Relaxed point defects in Hf4Ni15Sn (P4/mmm)

Each is one defect in a periodic cell, named by the atoms that it adds and removes. Nearby atoms may have rearranged, and its site needn't be the most stable one. Unless it was free, the lattice is the bulk crystal's, which may come from another functional.

One interstitial C atom (CHf20Ni75Sn5), relaxed in r2SCAN with the lattice free:
101
Lattice="7.4011 -3.7006 0 11.1017 3.7006 0 22.2034 7.4011 18.4839" pbc="T T T"
Ni 11.137 -1.853 1.833
Ni 5.546 -0.008 1.849
Ni 9.242 0.032 1.833
Ni 11.097 1.842 1.849
Ni 18.459 1.837 1.833
Ni 12.952 3.653 1.833
C 9.247 -1.858 1.901
Ni 12.95 0.001 1.853
Ni 16.645 -0.017 1.853
Ni 7.388 1.845 1.853
Ni 14.806 1.839 1.853
Ni 12.935 -1.847 3.698
Hf 11.133 0.035 3.708
Hf 14.798 -0.008 3.676
Ni 9.236 1.83 3.698
Ni 16.66 1.831 3.698
Ni 12.958 1.854 3.698
Hf 11.061 3.65 3.708
Hf 14.841 3.657 3.708
Hf 18.455 3.728 3.708
Ni 20.348 1.842 3.78
Ni 18.491 1.84 5.545
Ni 22.206 1.845 5.545
Ni 12.95 3.685 5.545
Ni 20.346 3.7 5.545
Ni 12.955 -0.004 5.555
Ni 16.64 -0.012 5.555
Ni 11.097 1.842 5.561
Ni 14.802 1.835 5.555
Ni 16.648 3.693 5.561
Ni 18.494 5.551 5.555
Ni 12.947 1.841 7.396
Ni 16.647 1.843 7.396
Ni 20.348 1.842 7.385
Hf 11.098 3.696 7.395
Hf 14.794 3.693 7.395
Hf 18.502 3.692 7.395
Hf 22.198 3.689 7.395
Hf 25.899 3.693 7.405
Ni 16.649 5.543 7.396
Ni 20.349 5.544 7.396
Ni 18.499 1.843 9.234
Ni 22.198 1.842 9.234
Ni 12.947 3.694 9.234
Ni 16.648 3.693 9.233
Ni 20.349 3.692 9.234
Ni 24.047 3.692 9.236
Ni 27.751 3.693 9.236
Ni 18.499 5.541 9.236
Ni 22.199 5.543 9.233
Ni 25.899 5.545 9.236
Ni 20.348 1.842 11.07
Hf 18.498 3.692 11.09
Hf 22.198 3.693 11.09
Hf 25.899 3.693 11.09
Ni 16.647 5.542 11.07
Ni 20.349 5.542 11.07
Ni 24.048 5.544 11.07
Ni 27.75 5.544 11.07
Hf 22.2 7.393 11.09
Hf 25.899 7.394 11.09
Ni 22.197 1.841 12.916
Ni 20.349 3.691 12.916
Ni 24.047 3.692 12.912
Ni 27.752 3.694 12.912
Ni 18.499 5.541 12.912
Ni 22.199 5.543 12.915
Ni 25.898 5.545 12.912
Ni 29.601 5.544 12.916
Ni 24.048 7.395 12.916
Ni 27.75 7.393 12.915
Hf 25.899 3.693 14.769
Ni 20.35 5.544 14.758
Ni 24.047 5.542 14.758
Ni 27.748 5.544 14.758
Ni 31.45 5.543 14.773
Hf 22.198 7.396 14.777
Hf 25.896 7.392 14.777
Hf 29.603 7.394 14.777
Hf 33.301 7.39 14.777
Ni 27.751 9.242 14.758
Ni 27.742 3.694 16.589
Ni 22.199 5.543 16.584
Ni 25.898 5.535 16.589
Ni 29.595 5.544 16.601
Ni 33.305 5.542 16.601
Ni 24.048 7.389 16.601
Ni 27.75 7.393 16.584
Ni 31.451 7.398 16.601
Ni 35.159 7.392 16.589
Ni 29.601 9.251 16.589
Sn 22.173 7.367 18.427
Sn 25.926 7.368 18.427
Sn 29.574 7.419 18.427
Sn 33.326 7.419 18.427
Ni 27.751 5.533 18.464
Ni 31.45 5.543 18.476
Ni 35.15 5.553 18.464
Sn 37.001 7.393 18.454
Ni 31.44 9.242 18.464
Ni 35.161 9.245 18.464
